Relaxed crystal structures

MgTa3H4 (P2/m), relaxed in r2SCAN:
{"group": "P2/m", "cell": {"a": 2.996, "b": 9.739, "c": 2.959, "beta": 105.49}, "sites": [["Mg", "1a", 0, 0, 0], ["Ta", "2l", 0.5, 0.2527, 0.5], ["Ta", "1b", 0, 0.5, 0], ["H", "2j", 0.5, 0.1316, 0], ["H", "2j", 0.5, 0.3782, 0]]}

MgTa3H4 (P2/m), relaxed in r2SCAN:
{"group": "P2/m", "cell": {"a": 4.408, "b": 4.503, "c": 4.251, "beta": 89.31}, "sites": [["Mg", "1a", 0, 0, 0], ["Ta", "1g", 0.5, 0, 0.5], ["Ta", "1e", 0.5, 0.5, 0], ["Ta", "1f", 0, 0.5, 0.5], ["H", "4o", 0.2536, 0.2513, 0.2553]]}

MgTa3H4 (C2/m), relaxed in r2SCAN:
{"group": "C2/m", "cell": {"a": 6.12, "b": 9.517, "c": 2.922, "beta": 99.87}, "sites": [["Mg", "2a", 0, 0, 0], ["Ta", "2b", 0, 0.5, 0], ["Ta", "4f", 0.25, 0.25, 0.5], ["H", "8j", 0.2529, 0.1218, -0.0053]]}

MgTa4H6 (R-3m), relaxed in r2SCAN:
{"group": "R-3m", "cell": {"a": 3.114, "c": 38.971}, "sites": [["Mg", "3a", 0, 0, 0], ["Ta", "6c", 0, 0, 0.3972], ["Ta", "6c", 0, 0, 0.1999], ["H", "6c", 0, 0, 0.4476], ["H", "6c", 0, 0, 0.1506], ["H", "6c", 0, 0, 0.2519]]}

MgV5H6 (C2/m), relaxed in r2SCAN:
{"group": "C2/m", "cell": {"a": 4.666, "b": 3.173, "c": 14.26, "beta": 91.64}, "sites": [["Mg", "2a", 0, 0, 0], ["V", "2d", 0, 0.5, 0.5], ["V", "4i", 0.007, 0, 0.3372], ["V", "4i", 0.4998, 0, 0.1786], ["H", "4i", 0.1361, 0, 0.1345], ["H", "4i", 0.1559, 0, 0.5509], ["H", "4i", 0.3697, 0, 0.2952]]}
